Relaxed structures: BiTeCl on SiH

In the stack, the two sheets are strained by up to about 3% to share a cell.

The stack (Bi7Cl7H18Si18Te7), relaxed in r2SCAN+rVV10:
57
Lattice="11.4054 0 0 -5.7027 9.8773 0 0 0 23.6851" pbc="T T F"
H 0 -0.001 6.988
H 3.8 0.001 6.988
H 7.603 0.001 6.988
H 1.902 3.291 6.986
H 5.703 3.293 6.99
H 9.504 3.289 6.986
H -3.803 6.585 6.988
H -0.001 6.586 6.982
H 3.805 6.587 6.986
Si 0 0 8.481
Si 3.8 0.001 8.481
Si 7.602 0 8.481
Si -1.9 3.29 8.478
Si 1.902 3.293 8.478
Si 5.703 3.293 8.483
Si -3.802 6.584 8.48
Si -0.001 6.585 8.473
Si 3.803 6.586 8.479
Si 0.003 2.196 9.23
Si 3.802 2.196 9.234
Si 7.604 2.194 9.235
Si -1.899 5.484 9.222
Si 1.9 5.491 9.219
Si 5.703 5.488 9.235
Si -3.802 8.779 9.235
Si -0.003 8.778 9.227
Si 3.8 8.781 9.234
H 0.007 2.196 10.72
H 3.803 2.198 10.726
H 7.605 2.193 10.727
H -1.898 5.479 10.711
H 1.9 5.495 10.708
H 5.703 5.488 10.727
H -3.803 8.777 10.727
H -0.008 8.777 10.717
H 3.799 8.782 10.726
Cl 2.753 0.641 13.323
Cl 10.076 2.05 13.329
Cl 6.013 3.463 13.321
Cl 1.941 4.86 13.348
Cl -2.139 6.298 13.343
Cl 5.202 7.693 13.32
Cl 1.136 9.11 13.334
Bi 0.31 0.168 14.913
Bi 7.642 1.581 14.913
Bi 3.571 2.99 14.914
Bi -0.506 4.401 14.92
Bi 6.825 5.814 14.914
Bi 2.756 7.228 14.917
Bi -1.321 8.638 14.917
Te 5.199 1.111 16.655
Te 1.124 2.521 16.652
Te 8.456 3.933 16.653
Te 4.384 5.343 16.653
Te 0.31 6.755 16.652
Te -3.764 8.167 16.652
Te 3.569 9.576 16.653
